Relaxed structures: Al0.5625Ga0.4375Sb/InP0.5Sb0.5 on InP0.5Sb0.5(001)

Each layer is strained to the substrate's lattice, and an alloy is one quasirandom cell.

Bulk Al0.5625Ga0.4375Sb, strained in its (001) plane (9 Al, 7 Ga and 16 Sb atoms), relaxed in r2SCAN+rVV10:
32
Lattice="8.7766 0 0 0 8.7766 0 0 0 12.1651" pbc="T T T"
Ga 4.393 4.393 0.768
Al 8.773 4.393 0.765
Al 4.393 8.773 0.77
Al 8.773 8.772 0.768
Sb 6.582 -0.001 2.302
Sb 2.202 4.399 2.279
Sb 6.575 4.389 2.289
Sb 2.194 8.766 2.292
Al 2.197 2.201 3.805
Ga 6.58 2.201 3.806
Ga 2.197 6.575 3.806
Ga 6.579 6.575 3.806
Sb 4.398 2.202 5.325
Sb 8.767 2.205 5.321
Sb 4.389 6.574 5.315
Sb 8.776 6.572 5.312
Ga 4.393 4.393 6.833
Ga 8.772 4.393 6.833
Al 4.393 8.773 6.838
Al 8.772 8.773 6.837
Sb 2.194 4.389 8.342
Sb 2.196 0 8.359
Sb 6.582 4.398 8.352
Sb 6.581 8.766 8.369
Al 2.196 2.2 9.88
Al 6.581 2.199 9.883
Al 2.195 6.577 9.878
Ga 6.58 6.575 9.881
Sb 0 2.196 11.408
Sb 4.389 2.204 11.415
Sb 4.397 6.573 11.405
Sb 8.767 6.581 11.398

A superlattice of the two layers (13 Al, 11 Ga, 24 In, 14 P and 34 Sb atoms), relaxed in r2SCAN:
96
Lattice="8.7766 0 0 0 8.7766 0 0 0 36.7902" pbc="T T T"
Al 8.772 4.385 0.625
Al 8.747 0.006 0.669
Ga 4.389 4.233 0.746
Al 4.414 0.164 0.764
Sb 2.169 0.018 2.217
Sb 2.168 4.365 2.206
Sb 6.603 4.361 2.218
Sb 6.604 0.028 2.271
Ga 2.2 6.575 3.712
Ga 6.576 6.568 3.73
Al 2.162 2.195 3.773
Ga 6.618 2.21 3.79
Sb 4.397 2.204 5.272
Sb 8.772 2.207 5.338
Sb 0.003 6.572 5.251
Sb 4.385 6.573 5.255
Ga 4.391 4.394 6.794
Ga 8.774 4.412 6.818
Al 4.393 8.773 6.799
Al 8.772 8.757 6.822
Sb 2.2 4.395 8.324
Sb 6.578 4.402 8.337
Sb 2.202 8.772 8.346
Sb 6.575 8.761 8.357
Al 2.197 2.206 9.869
Al 6.58 2.2 9.88
Al 2.198 6.572 9.874
Ga 6.576 6.573 9.884
Sb 0.005 2.203 11.415
Sb 4.384 2.212 11.422
Sb 4.392 6.568 11.414
Sb 8.772 6.576 11.407
Al 0.013 8.774 12.941
Al 4.376 8.771 12.937
Ga 4.394 4.399 12.966
Al 8.772 4.394 12.964
Sb 6.579 8.773 14.443
Sb 2.205 4.4 14.496
Sb 6.572 4.394 14.506
Sb 2.2 8.765 14.5
Al 2.212 2.197 16.033
Ga 6.561 2.161 15.986
Ga 2.197 6.578 16.047
Ga 6.581 6.618 16.006
Sb 8.746 2.169 17.484
Sb 4.411 6.611 17.545
Sb 8.756 6.606 17.538
Sb 4.417 2.169 17.552
In 4.539 4.394 19.244
In 8.644 4.356 19.197
In 8.769 0.032 19.296
In 4.391 8.775 19.345
P 2.168 0.031 20.742
P 6.602 0.013 20.736
Sb 2.183 4.378 20.779
P 6.613 4.364 20.764
In 6.675 6.591 22.126
In 6.598 2.17 22.206
In 2.189 2.046 22.349
In 2.064 6.752 22.27
P 4.438 2.116 23.69
P 8.735 2.148 23.696
P 8.714 6.639 23.706
Sb 4.416 6.613 23.79
In 8.757 4.39 25.038
In 8.653 0.014 25.194
In 4.388 4.18 25.207
In 4.545 0.163 25.365
P 6.653 0.079 26.825
Sb 2.13 4.311 26.843
Sb 2.159 0.05 26.858
Sb 6.629 4.349 26.852
In 6.595 6.767 28.305
In 6.727 2.046 28.484
In 2.211 6.563 28.486
In 2.011 2.181 28.664
Sb 4.427 2.146 30.12
P 8.697 2.12 30.14
Sb 4.465 6.647 30.129
Sb 8.725 6.62 30.114
In 8.612 4.228 31.597
In 8.763 0.127 31.778
In 4.598 4.388 31.763
In 4.384 0.018 31.935
Sb 2.161 4.358 33.174
P 6.628 0.041 33.275
P 2.136 0.062 33.27
P 6.664 4.337 33.277
In 6.727 6.585 34.62
In 2.028 6.705 34.699
In 2.18 2.106 34.844
In 6.606 2.18 34.761
P 4.411 2.179 36.224
Sb 4.401 6.59 36.197
P 8.745 6.606 36.245
P 8.758 2.175 36.26
